Relaxed crystal structures

GaSiO3 (P21), relaxed in r2SCAN+rVV10:
{"group": "P2_1", "cell": {"a": 8.819, "b": 4.875, "c": 14.577, "beta": 113.78}, "sites": [["Ga", "2a", 0.0742, 0.835, 0.2845], ["Ga", "2a", 0.6113, 0.365, 0.2794], ["Ga", "2a", 0.3613, 0.4759, 0.421], ["Ga", "2a", 0.6063, 0.844, 0.0984], ["Si", "2a", 0.8696, 0.3339, 0.1889], ["Si", "2a", 0.3751, 0.8756, 0.2247], ["Si", "2a", 0.1078, 0.9085, 0.0107], ["Si", "2a", 0.8957, 0.3374, 0.4934], ["O", "2a", 0.2656, 0.7068, 0.2734], ["O", "2a", 0.7089, 0.2, 0.2014], ["O", "2a", 0.044, 0.198, 0.2602], ["O", "2a", 0.8771, 0.6607, 0.2123], ["O", "2a", 0.1612, 0.7338, 0.4182], ["O", "2a", 0.8304, 0.2822, 0.0706], ["O", "2a", -0.0006, 0.6805, 0.0382], ["O", "2a", 0.9612, 1.0675, 0.4541], ["O", "2a", 0.2598, 0.9929, 0.1131], ["O", "2a", 0.7488, 0.4793, 0.4019], ["O", "2a", 0.5102, 0.6758, 0.2076], ["O", "2a", 0.463, 0.1325, 0.2945]]}

GaSiO3 (C2/c), relaxed in r2SCAN+rVV10:
{"group": "C2/c", "cell": {"a": 9.654, "b": 8.943, "c": 5.341, "beta": 106.07}, "sites": [["Ga", "4e", 0, 0.2927, 0.25], ["Ga", "4e", 0, 0.898, 0.25], ["Si", "8f", 0.288, 0.0885, 0.21], ["O", "8f", 0.1111, 0.0684, 0.1228], ["O", "8f", 0.3538, 0.2535, 0.2738], ["O", "8f", 0.3439, 0.0106, -0.0214]]}
